Relaxed structures: Tl2BiAsTe4

In Tl2BiAsTe4, one As atom in 4 was replaced by Si, Ge or Sn. All runs used one cell of 32 atoms, in which the atoms and the lattice relaxed.

Tl2BiAsTe4 (P2/m), relaxed in r2SCAN (our DFT code):
{"group": "P2/m", "cell": {"a": 7.671, "b": 4.412, "c": 8.324, "beta": 107.89}, "sites": [["As", "1g", 0.5, 0, 0.5], ["Bi", "1f", 0, 0.5, 0.5], ["Te", "2m", 0.257, 0, 0.7156], ["Te", "2n", 0.2809, 0.5, 0.2945], ["Tl", "1a", 0, 0, 0], ["Tl", "1e", 0.5, 0.5, 0]]}

Tl2BiAsTe4 (P2/m), relaxed in N12 (VASP):
{"group": "P2/m", "cell": {"a": 7.609, "b": 4.373, "c": 8.268, "beta": 107.92}, "sites": [["As", "1g", 0.5, 0, 0.5], ["Bi", "1f", 0, 0.5, 0.5], ["Te", "2m", 0.2596, 0, 0.7132], ["Te", "2n", 0.2849, 0.5, 0.2985], ["Tl", "1a", 0, 0, 0], ["Tl", "1e", 0.5, 0.5, 0]]}

Tl2BiAsTe4 (P2/m), relaxed in HSE06 (VASP):
{"group": "P2/m", "cell": {"a": 7.628, "b": 4.378, "c": 8.32, "beta": 107.69}, "sites": [["As", "1g", 0.5, 0, 0.5], ["Bi", "1f", 0, 0.5, 0.5], ["Te", "2m", 0.2577, 0, 0.7131], ["Te", "2n", 0.2839, 0.5, 0.2981], ["Tl", "1a", 0, 0, 0], ["Tl", "1e", 0.5, 0.5, 0]]}

Tl2BiAsTe4 (P2/m), relaxed in LDA (CP2K):
{"group": "P2/m", "cell": {"a": 7.581, "b": 4.356, "c": 7.947, "beta": 108.5}, "sites": [["As", "1g", 0.5, 0, 0.5], ["Bi", "1f", 0, 0.5, 0.5], ["Te", "2m", 0.2601, 0, 0.7249], ["Te", "2n", 0.2775, 0.5, 0.2859], ["Tl", "1a", 0, 0, 0], ["Tl", "1e", 0.5, 0.5, 0]]}

Si substituting for As in Tl2BiAsTe4 (P2/m), 1 in 4, relaxed in r2SCAN (our DFT code):
{"group": "C2/m", "cell": {"a": 15.279, "b": 17.553, "c": 9.443, "beta": 122.9}, "sites": [["As", "2d", 0, 0.5, 0.5], ["As", "4h", 0, 0.2452, 0.5], ["Bi", "8j", 0.2494, 0.3755, 0.4994], ["Si", "2c", 0, 0, 0.5], ["Te", "4i", 0.225, 0, 0.7149], ["Te", "4i", 0.2298, 0.5, 0.7182], ["Te", "8j", 0.0048, 0.1215, 0.2948], ["Te", "8j", 0.0071, 0.3749, 0.2933], ["Te", "8j", 0.2299, 0.2496, 0.7148], ["Tl", "2a", 0, 0, 0], ["Tl", "2b", 0, 0.5, 0], ["Tl", "4g", 0, 0.2491, 0], ["Tl", "8j", 0.2485, 0.374, 0.9984]]}

Si substituting for As in Tl2BiAsTe4 (P2/m), 1 in 4, relaxed in PBEsol (our DFT code):
{"group": "C2/m", "cell": {"a": 15.108, "b": 17.38, "c": 9.187, "beta": 123.49}, "sites": [["As", "2d", 0, 0.5, 0.5], ["As", "4h", 0, 0.2473, 0.5], ["Bi", "8j", 0.2496, 0.1242, 0.5004], ["Si", "2c", 0, 0, 0.5], ["Te", "4i", 0.228, 0, 0.7225], ["Te", "4i", 0.2313, 0.5, 0.7241], ["Te", "8j", 0.0028, 0.1226, 0.2887], ["Te", "8j", 0.0047, 0.3752, 0.2888], ["Te", "8j", 0.2309, 0.2499, 0.7203], ["Tl", "2a", 0, 0, 0], ["Tl", "2b", 0, 0.5, 0], ["Tl", "4g", 0, 0.2482, 0], ["Tl", "8j", 0.249, 0.374, 0.999]]}

Si substituting for As in Tl2BiAsTe4 (P2/m), 1 in 4, relaxed in N12 (VASP):
{"group": "C2/m", "cell": {"a": 15.146, "b": 17.34, "c": 9.395, "beta": 122.74}, "sites": [["As", "2d", 0, 0.5, 0.5], ["As", "4h", 0, 0.2433, 0.5], ["Bi", "8j", 0.2496, 0.3759, 0.4995], ["Si", "2c", 0, 0, 0.5], ["Te", "4i", 0.2174, 0, 0.7081], ["Te", "4i", 0.227, 0.5, 0.7158], ["Te", "8j", 0.0047, 0.1184, 0.3015], ["Te", "8j", 0.0073, 0.3745, 0.2973], ["Te", "8j", 0.2275, 0.2494, 0.7121], ["Tl", "2a", 0, 0, 0], ["Tl", "2b", 0, 0.5, 0], ["Tl", "4g", 0, 0.2497, 0], ["Tl", "8j", 0.2483, 0.3739, 0.998]]}

Si substituting for As in Tl2BiAsTe4 (P2/m), 1 in 4, relaxed in HSE06 (VASP):
{"group": "C2/m", "cell": {"a": 15.202, "b": 17.424, "c": 9.429, "beta": 122.72}, "sites": [["As", "2d", 0, 0.5, 0.5], ["As", "4h", 0, 0.2419, 0.5], ["Bi", "8j", 0.2475, 0.3756, 0.4972], ["Si", "2c", 0, 0, 0.5], ["Te", "4i", 0.2226, 0, 0.7113], ["Te", "4i", 0.2279, 0.5, 0.7154], ["Te", "8j", 0.0054, 0.1209, 0.299], ["Te", "8j", 0.0073, 0.3747, 0.296], ["Te", "8j", 0.2283, 0.2494, 0.7124], ["Tl", "2a", 0, 0, 0], ["Tl", "2b", 0, 0.5, 0], ["Tl", "4g", 0, 0.2495, 0], ["Tl", "8j", 0.2481, 0.3744, 0.9987]]}

Si substituting for As in Tl2BiAsTe4 (P2/m), 1 in 4, relaxed in LDA (CP2K):
{"group": "C2/m", "cell": {"a": 15.111, "b": 17.339, "c": 9.086, "beta": 123.95}, "sites": [["As", "2d", 0, 0.5, 0.5], ["As", "4h", 0, 0.248, 0.5], ["Bi", "8j", 0.2497, 0.3753, 0.4989], ["Si", "2c", 0, 0, 0.5], ["Te", "4i", 0.231, 0, 0.7255], ["Te", "4i", 0.233, 0.5, 0.7264], ["Te", "8j", 0.0032, 0.1231, 0.2851], ["Te", "8j", 0.0034, 0.3751, 0.2841], ["Te", "8j", 0.2325, 0.2499, 0.7251], ["Tl", "2a", 0, 0, 0], ["Tl", "2b", 0, 0.5, 0], ["Tl", "4g", 0, 0.2477, 0], ["Tl", "8j", 0.2498, 0.1252, 0.9996]]}

Ge substituting for As in Tl2BiAsTe4 (P2/m), 1 in 4, relaxed in r2SCAN (our DFT code):
{"group": "C2/m", "cell": {"a": 15.309, "b": 17.699, "c": 9.377, "beta": 123.2}, "sites": [["As", "2d", 0, 0.5, 0.5], ["As", "4h", 0, 0.2508, 0.5], ["Bi", "8j", 0.2495, 0.1249, 0.5006], ["Ge", "2c", 0, 0, 0.5], ["Te", "4i", 0.2309, 0.5, 0.7183], ["Te", "4i", 0.2356, 0, 0.7235], ["Te", "8j", 0.0051, 0.1284, 0.2873], ["Te", "8j", 0.0055, 0.3761, 0.2933], ["Te", "8j", 0.23, 0.2503, 0.7173], ["Tl", "2a", 0, 0, 0], ["Tl", "2b", 0, 0.5, 0], ["Tl", "4g", 0, 0.2493, 0], ["Tl", "8j", 0.2497, 0.1248, 0.9984]]}

Ge substituting for As in Tl2BiAsTe4 (P2/m), 1 in 4, relaxed in PBEsol (our DFT code):
{"group": "C2/m", "cell": {"a": 15.132, "b": 17.478, "c": 9.162, "beta": 123.58}, "sites": [["As", "2d", 0, 0.5, 0.5], ["As", "4h", 0, 0.2506, 0.5], ["Bi", "8j", 0.2497, 0.1249, 0.501], ["Ge", "2c", 0, 0, 0.5], ["Te", "4i", 0.2316, 0.5, 0.7229], ["Te", "4i", 0.2359, 0, 0.7278], ["Te", "8j", 0.0034, 0.1281, 0.2838], ["Te", "8j", 0.0038, 0.376, 0.2891], ["Te", "8j", 0.2308, 0.2503, 0.7222], ["Tl", "2a", 0, 0, 0], ["Tl", "2b", 0, 0.5, 0], ["Tl", "4g", 0, 0.2498, 0], ["Tl", "8j", 0.2496, 0.1248, 0.9985]]}

Ge substituting for As in Tl2BiAsTe4 (P2/m), 1 in 4, relaxed in N12 (VASP):
{"group": "C2/m", "cell": {"a": 15.194, "b": 17.544, "c": 9.315, "beta": 123.16}, "sites": [["As", "2d", 0, 0.5, 0.5], ["As", "4h", 0, 0.2524, 0.5], ["Bi", "8j", 0.249, 0.125, 0.5], ["Ge", "2c", 0, 0, 0.5], ["Te", "4i", 0.2284, 0.5, 0.7158], ["Te", "4i", 0.2339, 0, 0.7218], ["Te", "8j", 0.0048, 0.1291, 0.2907], ["Te", "8j", 0.0056, 0.3761, 0.2978], ["Te", "8j", 0.2275, 0.2504, 0.7146], ["Tl", "2a", 0, 0, 0], ["Tl", "2b", 0, 0.5, 0], ["Tl", "4g", 0, 0.2478, 0], ["Tl", "8j", 0.2498, 0.1248, 0.9985]]}

Ge substituting for As in Tl2BiAsTe4 (P2/m), 1 in 4, relaxed in HSE06 (VASP):
{"group": "C2/m", "cell": {"a": 15.225, "b": 17.56, "c": 9.322, "beta": 122.77}, "sites": [["As", "2d", 0, 0.5, 0.5], ["As", "4h", 0, 0.2505, 0.5], ["Bi", "8j", 0.2497, 0.125, 0.5011], ["Ge", "2c", 0, 0, 0.5], ["Te", "4i", 0.2287, 0.5, 0.7163], ["Te", "4i", 0.2346, 0, 0.7224], ["Te", "8j", 0.0065, 0.1293, 0.2895], ["Te", "8j", 0.0067, 0.3758, 0.2961], ["Te", "8j", 0.2279, 0.2502, 0.7164], ["Tl", "2a", 0, 0, 0], ["Tl", "2b", 0, 0.5, 0], ["Tl", "4g", 0, 0.2497, 0], ["Tl", "8j", 0.2498, 0.1244, 0.9982]]}

Ge substituting for As in Tl2BiAsTe4 (P2/m), 1 in 4, relaxed in LDA (CP2K):
{"group": "C2/m", "cell": {"a": 15.09, "b": 17.447, "c": 9.068, "beta": 123.8}, "sites": [["As", "2d", 0, 0.5, 0.5], ["As", "4h", 0, 0.2504, 0.5], ["Bi", "8j", 0.25, 0.1249, 0.5011], ["Ge", "2c", 0, 0, 0.5], ["Te", "4i", 0.2331, 0.5, 0.7259], ["Te", "4i", 0.237, 0, 0.73], ["Te", "8j", 0.0029, 0.376, 0.2852], ["Te", "8j", 0.0032, 0.1278, 0.2809], ["Te", "8j", 0.2324, 0.2502, 0.7254], ["Tl", "2a", 0, 0, 0], ["Tl", "2b", 0, 0.5, 0], ["Tl", "4g", 0, 0.2503, 0], ["Tl", "8j", 0.2492, 0.1247, 0.998]]}

Sn substituting for As in Tl2BiAsTe4 (P2/m), 1 in 4, relaxed in r2SCAN (our DFT code):
{"group": "C2/m", "cell": {"a": 15.367, "b": 17.722, "c": 9.454, "beta": 123.05}, "sites": [["As", "2d", 0, 0.5, 0.5], ["As", "4h", 0, 0.2564, 0.5], ["Bi", "8j", 0.2487, 0.1258, 0.496], ["Sn", "2c", 0, 0, 0.5], ["Te", "4i", 0.2298, 0.5, 0.7171], ["Te", "4i", 0.2406, 0, 0.7271], ["Te", "8j", 0.0063, 0.1311, 0.2823], ["Te", "8j", 0.0066, 0.3765, 0.2961], ["Te", "8j", 0.2291, 0.2501, 0.714], ["Tl", "2a", 0, 0, 0], ["Tl", "2b", 0, 0.5, 0], ["Tl", "4g", 0, 0.2522, 0], ["Tl", "8j", 0.2487, 0.1255, 0.9992]]}

Sn substituting for As in Tl2BiAsTe4 (P2/m), 1 in 4, relaxed in PBEsol (our DFT code):
{"group": "C2/m", "cell": {"a": 15.229, "b": 17.525, "c": 9.199, "beta": 123.76}, "sites": [["As", "2d", 0, 0.5, 0.5], ["As", "4h", 0, 0.2535, 0.5], ["Bi", "8j", 0.2488, 0.3741, 0.5004], ["Sn", "2c", 0, 0, 0.5], ["Te", "4i", 0.2314, 0.5, 0.7224], ["Te", "4i", 0.2439, 0, 0.734], ["Te", "8j", 0.0034, 0.3768, 0.2893], ["Te", "8j", 0.0055, 0.1325, 0.2779], ["Te", "8j", 0.2302, 0.2499, 0.7212], ["Tl", "2a", 0, 0, 0], ["Tl", "2b", 0, 0.5, 0], ["Tl", "4g", 0, 0.2543, 0], ["Tl", "8j", 0.2474, 0.1247, 0.998]]}

Sn substituting for As in Tl2BiAsTe4 (P2/m), 1 in 4, relaxed in N12 (VASP):
{"group": "C2/m", "cell": {"a": 15.232, "b": 17.591, "c": 9.385, "beta": 122.98}, "sites": [["As", "2d", 0, 0.5, 0.5], ["As", "4h", 0, 0.2568, 0.5], ["Bi", "8j", 0.2491, 0.126, 0.4962], ["Sn", "2c", 0, 0, 0.5], ["Te", "4i", 0.2273, 0.5, 0.7147], ["Te", "4i", 0.2407, 0, 0.727], ["Te", "8j", 0.0062, 0.1325, 0.2845], ["Te", "8j", 0.0065, 0.3767, 0.3], ["Te", "8j", 0.2266, 0.2501, 0.7114], ["Tl", "2a", 0, 0, 0], ["Tl", "2b", 0, 0.5, 0], ["Tl", "4g", 0, 0.252, 0], ["Tl", "8j", 0.2485, 0.1254, 0.9992]]}

Sn substituting for As in Tl2BiAsTe4 (P2/m), 1 in 4, relaxed in HSE06 (VASP):
{"group": "C2/m", "cell": {"a": 15.289, "b": 17.597, "c": 9.448, "beta": 122.81}, "sites": [["As", "2d", 0, 0.5, 0.5], ["As", "4h", 0, 0.2575, 0.5], ["Bi", "8j", 0.2484, 0.1257, 0.4961], ["Sn", "2c", 0, 0, 0.5], ["Te", "4i", 0.2277, 0.5, 0.7134], ["Te", "4i", 0.2394, 0, 0.7247], ["Te", "8j", 0.007, 0.1314, 0.2857], ["Te", "8j", 0.0072, 0.3763, 0.2998], ["Te", "8j", 0.2273, 0.2503, 0.7111], ["Tl", "2a", 0, 0, 0], ["Tl", "2b", 0, 0.5, 0], ["Tl", "4g", 0, 0.2503, 0], ["Tl", "8j", 0.2491, 0.1253, 0.9993]]}

Sn substituting for As in Tl2BiAsTe4 (P2/m), 1 in 4, relaxed in LDA (CP2K):
{"group": "C2/m", "cell": {"a": 15.201, "b": 17.478, "c": 9.101, "beta": 124.09}, "sites": [["As", "2d", 0, 0.5, 0.5], ["As", "4h", 0, 0.253, 0.5], ["Bi", "8j", 0.2486, 0.3742, 0.5], ["Sn", "2c", 0, 0, 0.5], ["Te", "4i", 0.233, 0.5, 0.7256], ["Te", "4i", 0.2442, 0, 0.7361], ["Te", "8j", 0.0025, 0.3767, 0.2851], ["Te", "8j", 0.005, 0.1317, 0.2751], ["Te", "8j", 0.2319, 0.2498, 0.7247], ["Tl", "2a", 0, 0, 0], ["Tl", "2b", 0, 0.5, 0], ["Tl", "4g", 0, 0.2544, 0], ["Tl", "8j", 0.2472, 0.1246, 0.9975]]}
